Relaxed surfaces of Cu3AsSe2S2 (C2)

Miller indices refer to the conventional cell with roughly a = 12.1 Å, b = 5.5 Å, c = 5.5 Å, beta = 116.5°. A slab's termination, or an adsorbate's site, needn't be the most stable one. Unless it was free, the lattice is the bulk crystal's, which may come from another functional.

A (101) slab with CO added as an adsorbate (As4CCu12OS8Se8), relaxed in RPBE with the first 16 atoms held:
34
Lattice="5.5309 0 0 0 15.6042 0 0 0 20.2424" pbc="T T F"
As 2.747 5.89 5.783
Se 1.42 11.685 5.826
Se 1.194 0.139 5.939
S 1.352 4.075 5.928
S 1.267 7.633 5.891
Cu 2.277 9.574 6.335
Cu 2.364 2.179 6.522
Cu 2.342 13.7 6.529
Cu 5.446 3.951 7.711
Se 4.17 9.835 7.78
Cu 0.091 11.867 7.81
As 5.386 0.089 7.937
S 4.097 2.096 7.942
Se 4.02 5.895 7.94
Cu 0.046 7.775 7.851
S 4.089 13.645 7.91
Se 1.256 4.007 9.791
S 1.275 7.859 9.835
As 2.626 9.795 9.808
S 1.323 11.848 9.837
Cu 2.81 2.128 9.887
Cu 2.845 13.638 9.928
Se 1.4 0.067 9.961
Cu 2.628 5.991 9.956
Cu 5.093 11.819 11.198
Cu 5.037 0.357 11.402
S 4.136 5.888 11.684
Cu 5.495 7.774 11.825
Se 3.941 9.784 11.809
S 4.02 2.296 11.851
As 5.475 4.067 11.932
Se 4.182 13.841 11.905
C 0.868 7.92 13.459
O 1.309 7.954 14.517

A (30-1) slab with CO added as an adsorbate (As4CCu12OS8Se8), relaxed in RPBE with the first 16 atoms held:
34
Lattice="5.5309 0 0 0 15.7127 0 0 0 20.1964" pbc="T T F"
Se 3.968 4.068 5.803
As 2.346 5.887 5.83
Se 3.95 7.728 5.847
S 3.848 0.152 5.955
S 4.078 11.792 6.058
Cu 2.853 2.058 6.429
Cu 3.03 9.825 6.374
Cu 3.181 13.84 6.371
Cu 5.248 0.153 7.72
S 1.083 2.04 7.821
Cu 5.389 4.031 7.816
Se 1.281 13.916 7.812
S 1.261 5.893 7.926
Cu 5.334 7.66 7.861
Se 1.181 9.713 7.854
As 5.33 11.807 7.945
As 2.546 2.008 9.764
Cu 2.62 6.074 9.782
S 4.019 7.889 9.767
Se 4.003 4.028 9.87
Cu 2.631 9.756 9.874
S 3.848 11.752 9.876
Se 4.029 15.604 9.881
Cu 2.482 13.635 9.975
Cu 0.096 11.716 11.265
Cu 0.412 15.671 11.306
S 1.312 2.005 11.646
Se 1.154 5.975 11.734
S 1.066 13.639 11.727
As 5.147 7.846 11.846
Cu 5.408 3.875 11.918
Se 1.206 9.697 11.887
C 4.507 3.692 13.544
O 3.984 3.651 14.564
